Relaxed structures: P42/mnm TiO2(100) on Pnnm FeSe2(001)

2 cells of TiO2(100) on 1 of FeSe2(001), with [010] along [100]; the film is strained by +4.0% and −2.9% in the plane and −1.0% along its normal. The learned potential PET-MAD placed the film on the substrate, for up to three pairs of terminations. DFT then relaxed up to 6 Å on each side of the interface, with the rest of the substrate held and the rest of the film rigid, and the same atoms of each slab alone.

The interface (13 Fe, 32 O, 26 Se and 16 Ti atoms), relaxed in r2SCAN+rVV10:
87
Lattice="4.7704 0 0 0 5.745 0 0 0 56" pbc="T T F"
Se 0.958 2.055 7.17
Se 3.812 3.684 7.163
Fe 0 5.743 7.458
Se 3.379 0.778 9.019
Fe 2.387 2.871 8.952
Se 1.393 4.964 9.016
Se 1.018 2.126 10.749
Se 3.751 3.62 10.749
Fe 0.003 5.744 10.765
Se 3.403 0.75 12.542
Fe 2.385 2.873 12.542
Se 1.367 4.995 12.542
Fe 0 0 14.328
Se 1.018 2.122 14.328
Se 3.752 3.623 14.328
Se 3.403 0.75 16.113
Fe 2.385 2.873 16.113
Se 1.367 4.995 16.113
Fe 0 0 17.899
Se 1.018 2.122 17.899
Se 3.752 3.623 17.899
Se 3.403 0.75 19.685
Fe 2.385 2.873 19.685
Se 1.367 4.995 19.685
Fe 0 0 21.471
Se 1.018 2.122 21.471
Se 3.752 3.623 21.471
Se 3.403 0.75 23.257
Fe 2.385 2.873 23.257
Se 1.367 4.995 23.257
Se 1.02 2.122 25.045
Se 3.752 3.621 25.035
Fe 0.002 5.744 25.036
Se 3.418 0.753 26.824
Fe 2.398 2.875 26.821
Se 1.362 4.998 26.828
Se 3.793 3.632 28.533
Fe 0.004 5.741 28.544
Se 0.995 2.141 28.613
O 0.08 5.684 30.641
O 4.35 2.844 31.05
Ti 0.353 1.407 31.857
Ti 0.345 4.243 31.899
O 1.536 2.823 32.573
O 1.467 5.709 32.72
O 3.799 1.351 33.159
O 3.794 4.304 33.179
Ti 2.809 2.823 34.077
Ti 2.754 5.701 34.077
O 1.93 1.419 34.996
O 1.924 4.235 34.99
O 4.318 2.826 35.4
O 4.319 5.7 35.434
Ti 0.409 1.387 36.358
Ti 0.409 4.259 36.358
O 1.301 2.826 37.29
O 1.301 5.699 37.29
O 3.684 1.394 37.696
O 3.684 4.267 37.696
Ti 2.794 2.825 38.627
Ti 2.794 5.698 38.627
O 1.906 1.387 39.561
O 1.906 4.259 39.561
O 4.295 2.82 39.964
O 4.295 5.692 39.964
Ti 0.409 1.387 40.898
Ti 0.409 4.259 40.898
O 1.301 2.826 41.83
O 1.301 5.699 41.83
O 3.684 1.394 42.236
O 3.684 4.267 42.236
Ti 2.794 2.825 43.167
Ti 2.794 5.698 43.167
O 1.958 1.392 44.11
O 1.958 4.265 44.11
O 4.34 2.829 44.522
O 4.34 5.701 44.522
Ti 0.374 1.393 45.464
Ti 0.374 4.265 45.464
O 1.396 2.828 46.371
O 1.396 5.701 46.371
O 3.904 1.393 46.859
O 3.904 4.266 46.859
Ti 2.709 2.824 47.664
Ti 2.709 5.696 47.664
O 2.253 1.391 48.694
O 2.253 4.263 48.694

The strained slab of P42/mnm TiO2(100) alone (32 O and 16 Ti atoms), relaxed in r2SCAN+rVV10:
48
Lattice="4.7704 0 0 0 5.745 0 0 0 32" pbc="T T F"
O 4.637 2.795 7.068
O 4.637 5.667 7.068
Ti 0.315 1.358 8.098
Ti 0.315 4.231 8.098
O 1.496 2.795 8.915
O 1.496 5.668 8.915
O 3.77 1.359 9.394
O 3.77 4.231 9.394
Ti 2.751 2.795 10.299
Ti 2.751 5.667 10.299
O 1.942 1.359 11.244
O 1.942 4.231 11.244
O 4.327 2.796 11.652
O 4.327 5.668 11.652
Ti 0.399 1.356 12.593
Ti 0.399 4.228 12.593
O 1.29 2.796 13.525
O 1.29 5.668 13.525
O 3.673 1.364 13.931
O 3.673 4.236 13.931
Ti 2.783 2.795 14.863
Ti 2.783 5.667 14.863
O 1.896 1.356 15.796
O 1.896 4.228 15.796
O 4.284 2.789 16.199
O 4.284 5.661 16.199
Ti 0.399 1.356 17.133
Ti 0.399 4.228 17.133
O 1.29 2.796 18.065
O 1.29 5.668 18.065
O 3.673 1.364 18.471
O 3.673 4.236 18.471
Ti 2.783 2.795 19.402
Ti 2.783 5.667 19.402
O 1.947 1.362 20.345
O 1.947 4.234 20.345
O 4.329 2.798 20.757
O 4.329 5.671 20.757
Ti 0.363 1.362 21.699
Ti 0.363 4.235 21.699
O 1.385 2.797 22.606
O 1.385 5.67 22.606
O 3.893 1.363 23.094
O 3.893 4.235 23.094
Ti 2.699 2.793 23.899
Ti 2.699 5.666 23.899
O 2.242 1.36 24.929
O 2.242 4.232 24.929
